Relaxed structures: amorphous Si38Y37Al25 oxide

A learned potential made each cell by melting and quenching, and DFT then relaxed it at 0 K.

A cell of the glass, with its volume free (Al9O61Si14Y13), relaxed in r2SCAN+rVV10:
97
Lattice="10.7928 0 0 0 10.7928 0 0 0 10.7928" pbc="T T T"
Y 8.298 2.038 0.12
O 4.047 9.668 0.226
O 1.389 0.105 0.328
Si 10.711 3.906 0.502
O 3.676 4.311 0.643
Si 8.671 8.501 0.571
O 6.312 0.294 0.713
O 5.323 6.467 0.689
Y 7.344 5.699 0.775
O 7.215 3.604 1.032
Si 3.854 5.927 1.032
O 0.46 5.313 1.068
Al 3.773 2.613 1.316
O 9.107 7.132 1.427
O 10.163 2.816 1.552
O 8.244 9.683 1.635
O 1.108 8.051 1.86
Al 10.744 6.758 1.96
Si 7.144 10.777 2.118
O 7.826 1.426 2.369
O 2.622 1.859 2.354
O 5.197 2.551 2.432
O 3.332 6.134 2.547
Al 7.041 3.136 2.736
O 6.443 5.252 2.906
O 5.836 7.863 3.168
Al 10.091 2.979 3.281
O 6.091 10.399 3.258
O 8.564 3.741 3.54
O 0.073 6.574 3.709
O 3.618 9.416 3.672
Si 6.175 6.467 3.928
Y 1.991 7.961 3.879
Si 5.225 9.201 3.94
Y 2.171 0.651 3.972
Si 4.862 2.534 4.049
Al 3.554 5.23 4.008
O 10.503 1.503 4.146
O 0.403 4.011 4.151
O 3.732 3.607 4.363
O 6.367 2.917 4.515
O 0.688 9.633 4.559
O 4.271 1.183 4.715
Si 0.593 5.453 4.774
O 4.814 6.144 4.827
O 8.671 9.488 4.8
O 2.196 5.792 4.905
O 7.373 6.518 5.027
Si 10.114 9.646 5.434
Y 7.826 4.302 5.495
O 5.573 8.973 5.508
Si 10.521 1.747 5.752
O 1.364 1.915 6.004
O 10.761 5.832 6.215
Y 7.529 8.409 6.293
O 10.17 0.265 6.389
Al 4.333 0.806 6.435
O 9.595 2.923 6.381
O 2.074 7.785 6.376
O 3.033 10.492 6.503
O 10.059 8.52 6.701
O 5.978 0.885 6.912
Y 4.082 6.565 6.919
O 6.144 4.466 7.057
Al 0.551 7.354 7.275
O 3.668 2.217 7.388
Al 2.576 9.146 7.443
Si 2.028 2.245 7.494
O 8.391 5.593 7.46
O 6.197 7.054 7.846
O 1.473 3.702 7.901
Y 10.18 4.484 8.022
Si 6.885 5.58 8.034
O 7.857 10.104 8.012
Si 6.703 0.423 8.261
O 3.819 8.251 8.28
O 1.498 1.146 8.541
O 3.899 5.084 8.469
O 1.154 8.981 8.482
Y 10.077 10.201 8.616
O 0.585 6.261 8.674
Y 5.209 3.321 8.764
O 7.036 1.807 9.07
O 5.51 10.487 9.178
O 6.681 4.975 9.508
Y 2.133 5.084 9.64
O 9.968 1.236 9.785
Y 5.241 8.049 9.893
Al 0.899 1.423 10.188
O 9.534 4.123 10.188
O 9.899 8.95 10.423
O 4.289 1.707 10.61
O 1.197 3.163 10.568
O 7.375 7.947 10.554
Si 4.916 0.184 10.653
O 2.969 6.817 10.773
Y 1.742 8.919 10.768

A cell of the glass, with its volume free (Al10O64Si14Y14), relaxed in r2SCAN+rVV10:
102
Lattice="10.9396 0 0 0 10.9396 0 0 0 10.9396" pbc="T T T"
O 6.171 4.758 0.02
O 10.248 4.059 0.317
O 6.014 7.401 0.524
O 10.38 10.017 0.722
O 6.236 1.871 0.885
Al 7.039 0.21 1.048
Si 10.213 0.657 1.005
Y 7.926 3.267 0.968
O 2.714 7.263 0.962
Si 6.287 5.938 1.169
O 7.727 9.46 1.319
O 8.684 1.058 1.392
O 3.106 1.434 1.42
Al 9.195 6.443 1.399
Y 4.36 8.845 1.537
Y 3.222 5.201 1.601
O 1.482 3.846 1.753
Si 10.882 4.313 1.796
O 7.757 5.524 1.796
Al 4.821 1.482 1.857
Y 0.603 8.391 1.9
O 0.51 1.103 1.957
O 10.795 5.94 1.961
O 2.201 9.934 2.141
O 5.611 10.814 2.262
Si 2.045 0.63 2.351
O 5.197 5.845 2.377
O 9.296 7.816 2.555
O 9.851 3.504 2.724
Si 8.003 8.778 2.746
O 4.825 2.573 3.251
O 6.696 8.106 3.382
O 7.452 3.046 3.646
O 3.049 5.253 3.786
O 1.386 7.536 3.8
O 4.206 8.836 3.754
O 2.37 0.848 3.933
O 10.932 9.696 3.941
O 8.334 9.956 3.873
Al 9.131 2.86 4.196
Si 6.068 2.601 4.38
O 9.666 1.215 4.51
Y 5.125 6.84 4.547
Y 6.01 10.095 4.511
Si 2.088 6.276 4.575
Y 2.331 9.543 4.618
Si 9.719 10.579 4.596
Y 3.119 2.981 4.916
O 6.238 1.142 5.001
O 0.719 5.483 5.011
Y 10.379 7.677 5.351
O 5.37 3.568 5.472
O 9.57 3.902 5.507
O 3.054 7.061 5.623
O 8.503 6.869 5.772
O 1.039 2.934 5.906
Si 0.097 4.26 6.026
O 5.459 8.551 6.051
O 9.749 9.951 6.115
O 6.14 5.796 6.304
O 3.264 4.525 6.465
O 3.476 1.678 6.618
O 2.186 10.232 6.627
Si 7.59 6.25 6.943
O 0.78 7.857 6.934
Al 4.965 4.553 6.994
O 7.237 10.103 7.079
Y 1.246 1.198 7.389
O 0.206 5.137 7.377
Si 6.281 8.837 7.382
Al 8.887 10.377 7.612
Y 2.332 6.047 7.665
Al 1.686 9.069 7.844
O 7.206 7.581 7.906
O 9.513 1.019 8.005
O 8.217 5.227 7.973
Si 4.064 1.877 8.103
O 5.055 3.179 8.33
O 4.526 5.582 8.502
O 4.908 0.605 8.582
O 0.044 2.967 8.752
O 5.473 9.038 8.782
O 0.835 10.257 8.833
O 2.582 7.94 8.879
O 2.665 1.976 8.957
O 9.192 9.398 9.059
Si 9.716 2.052 9.23
Y 9.926 5.105 9.229
Al 4.908 4.4 9.721
Si 5.227 10.416 9.66
O 8.482 2.905 9.774
O 1.487 5.502 9.836
Al 10.696 9.493 9.96
Y 7.523 8.34 10.11
Al 1.915 7.17 10.302
O 6.721 10.587 10.311
O 10.534 1.319 10.494
Y 1.613 3.157 10.461
O 0.454 8.034 10.639
O 8.939 6.752 10.651
O 3.635 3.962 10.827
O 4.163 10.13 10.795

A cell of the glass, with its volume free (Al9O61Si14Y13), relaxed in r2SCAN+rVV10:
97
Lattice="10.6646 0 0 0 10.6646 0 0 0 10.6646" pbc="T T T"
Al 1.836 2.436 0.061
O 4.59 10.132 0.119
Al 4.957 1.31 0.235
O 5.503 3.143 0.404
Si 1.422 5.424 0.557
O 7.955 9.968 0.558
O 2.188 6.83 0.67
O 2.21 4.039 0.811
O 8.263 5.166 0.928
O 1.098 1.278 1.047
O 6.834 7.46 1.005
Y 9.518 1.102 1.218
O 4.945 5.449 1.189
Y 4.133 7.906 1.301
Y 0.372 8.217 1.601
O 9.869 3.203 1.694
O 0.185 5.695 1.654
Si 7.354 8.909 1.667
Si 9.515 4.713 1.89
O 4.602 1.218 2.006
O 2.363 8.973 2.243
O 5.947 9.36 2.387
Y 4.311 3.444 2.455
O 10.523 10.227 2.554
O 7.935 1.05 2.703
Y 6.811 5.473 2.715
O 8.504 8.54 2.75
Y 1.992 0.474 2.783
O 6.572 3.313 3.103
Al 5.193 0.054 3.179
O 8.905 5.306 3.293
O 2.638 2.547 3.411
O 4.102 7.227 3.374
Si 7.233 1.977 3.786
O 0.184 8.016 3.918
Al 9.628 9.403 3.872
O 4.791 4.877 4.112
O 3.871 10.166 4.247
O 6.011 1.024 4.437
Y 2.418 8.226 4.428
Si 4.782 6.397 4.579
O 6.429 6.819 4.563
O 10.465 3.782 4.838
O 1.015 0.652 4.888
Y 10.064 6.087 4.975
O 8.161 2.361 5.053
Y 1.677 2.861 5.183
O 1.666 6.203 5.22
O 9.133 10.081 5.36
Si 9.278 3.218 5.817
O 8.688 7.434 5.949
O 4.209 6.96 5.957
Si 7.103 7.384 5.976
Y 4.848 0.05 6.197
Si 1.52 0.158 6.341
O 8.577 4.62 6.285
O 6.616 8.922 6.288
O 2.124 9.305 6.339
O 2.735 1.276 6.572
O 2.705 4.269 6.705
Si 1.918 5.682 6.723
Al 8.175 9.818 6.728
O 10.02 2.391 6.985
O 6.64 6.273 7.117
O 0.341 5.342 7.186
O 5.163 1.928 7.402
O 7.387 0.592 7.491
O 0.669 0.112 7.733
Al 7.66 4.918 7.754
O 2.464 6.713 7.84
Y 4.661 6.409 8.113
O 4.056 9.933 8.141
Si 6.586 1.862 8.17
Y 3.273 2.728 8.225
O 7.208 3.32 8.23
O 0.008 7.536 8.359
O 8.861 9.378 8.413
Al 10.454 1.538 8.461
Y 2.072 8.802 8.536
Si 10.438 5.917 8.594
O 8.847 5.68 8.847
O 1.121 2.513 9.118
O 6.482 9.168 9.121
O 4.192 4.583 9.24
Si 9.872 8.564 9.377
Si 4.938 9.387 9.398
Al 7.722 10.498 9.493
O 9.186 1.04 9.599
O 4.151 7.928 9.624
O 6.367 1.154 9.671
O 6.424 5.584 9.667
O 0.637 5.323 9.795
O 0.461 9.259 10.138
O 3.426 1.858 10.197
Si 5.294 4.622 10.462
Al 7.839 6.44 10.464
O 9.206 7.617 10.508

A cell of the glass, with its volume free (Al9O64Si14Y15), relaxed in r2SCAN+rVV10:
102
Lattice="11.0903 0 0 0 11.0903 0 0 0 11.0903" pbc="T T T"
Si 8.515 5.054 0.126
Y 4.915 0.09 0.278
Y 1.484 2.012 0.324
O 3.171 3.491 0.357
O 0.668 11.029 0.523
O 2.192 6.758 0.61
Si 4.761 3.385 0.665
O 5.253 4.916 0.746
Y 5.138 7.273 0.803
Al 7.683 9.857 0.803
Si 10.639 9.9 0.752
O 9.463 6.137 0.94
O 4.247 9.244 0.984
O 8.047 3.859 1.113
O 7.303 8.222 1.207
O 3.169 0.824 1.357
O 10.865 2.968 1.44
O 9.215 10.267 1.528
Y 8.931 1.932 1.824
O 6.682 10.976 1.786
O 0.28 9.011 1.923
Al 8.429 7.1 2.026
Y 2.385 9.887 1.993
O 5.217 2.706 2.071
Y 0.715 6.846 2.126
O 4.601 6.558 2.789
Si 0.212 3.495 2.9
Y 5.85 4.697 3.044
O 7.414 6.166 3.046
O 0.536 5.009 3.152
O 9.621 7.497 3.31
Si 6.538 0.132 3.393
O 10.382 0.509 3.354
Y 3.579 2.006 3.369
O 1.371 2.431 3.354
O 2.41 7.935 3.363
O 7.392 1.506 3.645
O 9.947 3.087 3.795
Y 9.689 9.637 3.841
O 5.041 0.313 3.891
Si 3.862 7.448 3.916
O 2.201 11.075 3.916
O 3.923 4.091 4.066
Al 0.742 0.915 4.18
O 4.818 8.743 4.174
O 7.317 10.022 4.225
O 7.284 4.132 4.713
Y 8.755 5.802 4.799
Al 7.27 2.458 5.116
Al 6.259 8.932 5.211
Si 10.078 2.798 5.424
O 3.874 6.623 5.366
O 0.072 9.74 5.437
Al 3.274 4.926 5.452
O 3.637 1.757 5.595
Y 3.622 10.518 5.565
O 0.22 1.745 5.714
O 7.505 7.776 5.716
O 8.737 2.065 6.017
O 9.971 4.261 6.026
O 1.621 5.014 5.988
O 6.092 2.342 6.386
O 0.286 7.26 6.508
O 2.428 8.816 6.483
Si 4.51 2.647 6.581
Si 0.804 8.821 6.565
O 5.272 9.378 6.594
O 4.124 4.178 6.795
O 8.334 5.82 7.065
Si 1.071 5.957 7.161
O 2.427 0.247 7.279
Si 7.727 7.292 7.292
Y 4.099 7.669 7.545
Y 8.387 3.726 7.707
Y 0.273 0.801 7.811
O 6.276 7.022 7.986
O 0.274 9.494 7.983
O 2.319 6.435 8.126
O 8.663 8.283 8.11
O 4.34 1.977 8.156
O 0.032 5.304 8.234
O 10.419 2.749 8.391
Si 3.158 0.788 8.605
O 6.326 4.168 8.688
O 9.363 11.008 8.677
O 7.402 1.709 8.795
Al 9.834 9.282 8.852
Al 5.878 2.523 9.024
Si 10.809 4.082 9.249
O 1.867 1.474 9.319
Al 6.12 5.8 9.301
O 4.008 10.849 9.454
Si 8.267 0.636 9.677
O 4.573 6.549 9.753
O 9.314 4.452 9.869
Y 2.635 5.432 10.218
O 0.913 3.967 10.278
O 7.249 10.576 10.337
O 7.323 5.97 10.551
O 10.145 9.074 10.551
O 5.37 2.315 10.66
O 9.043 1.329 10.882

A cell of the glass, with its volume free (Al9O61Si14Y13), relaxed in r2SCAN+rVV10:
97
Lattice="10.6274 0 0 0 10.6274 0 0 0 10.6274" pbc="T T T"
O 8.006 6.919 0.062
O 3.541 2.978 0.211
O 5.234 5.47 0.2
Si 9.264 5.888 0.187
O 6.418 8.838 0.247
O 10.598 6.66 0.495
O 7.407 0.893 0.569
O 1.64 1.113 0.595
Y 3.069 5.28 0.655
Si 4.973 9.245 0.893
O 1.178 3.634 1.053
Si 7.652 8.14 1.113
O 0.827 9.296 1.113
O 4.806 0.209 1.187
Si 2.321 2.434 1.19
Al 10.041 3.331 1.267
O 8.911 4.724 1.268
O 8.753 9.212 1.454
O 6.543 2.867 1.832
Si 7.526 1.58 2.03
O 2.285 6.944 1.967
Al 0.527 7.379 1.987
O 9.161 1.901 2.115
Y 6.406 5.073 2.069
O 4.812 8.428 2.265
O 7.149 7.275 2.408
Si 1.146 9.879 2.635
O 2.927 2.346 2.712
O 4.395 4.735 2.707
Al 3.249 8.018 2.916
O 2.757 9.757 2.905
O 0.56 0.616 3.149
O 10.38 6.23 3.186
O 7.161 0.722 3.333
O 10.486 3.517 3.285
O 0.536 8.56 3.397
Y 4.855 0.113 3.528
Al 10.13 1.825 3.697
Al 3.815 3.463 3.77
Si 9.859 4.89 3.91
O 8.215 4.7 3.963
Al 6.916 7.758 4.111
O 4.987 2.167 4.468
O 6.138 9.277 4.5
O 3.485 7.737 4.604
O 6.21 6.308 4.82
O 8.497 8.096 4.808
O 9.52 1.362 5.243
Y 8.063 10.205 5.173
O 3.355 4.22 5.282
Y 10.623 7.517 5.298
Al 7.333 5.083 5.441
O 10.385 5.096 5.426
O 3.684 10.406 5.643
Si 3.119 8.796 5.812
Si 5.62 2.397 5.963
O 6.231 3.864 6.013
O 1.564 8.908 5.997
Y 4.384 6.035 6.128
O 6.727 1.226 6.413
O 8.279 5.751 6.718
O 1.917 1.619 6.767
O 9.786 9.096 6.837
Si 3.274 0.787 6.923
O 2.225 6.177 6.882
O 4.376 2.052 6.993
O 4.065 8.135 6.95
Al 9.851 4.876 7.155
Y 10.346 1.753 7.287
Y 2.614 3.83 7.319
O 7.071 9.491 7.375
O 8.755 3.369 7.627
O 0.534 3.767 7.652
O 10.488 6.53 7.703
Si 7.08 0.44 7.875
O 4.487 4.786 8.034
Y 8.225 7.503 7.99
Si 1.438 6.661 8.223
Si 10.574 9.209 8.247
O 3.395 10.524 8.254
O 8.52 0.834 8.424
O 6.186 6.869 8.448
Y 5.174 8.903 8.549
O 1.317 8.305 8.627
O 0.427 0.068 8.754
O 5.877 0.547 8.921
Al 5.723 5.289 9.145
Si 8.487 3.598 9.205
O 9.417 8.843 9.341
O 9.115 5.149 9.352
O 2.067 5.823 9.433
O 6.864 3.764 9.482
Y 2.172 10.035 10.059
O 9.41 2.702 10.238
O 3.927 8.756 10.389
Y 5.556 2.041 10.527
Y 9.379 0.111 10.587
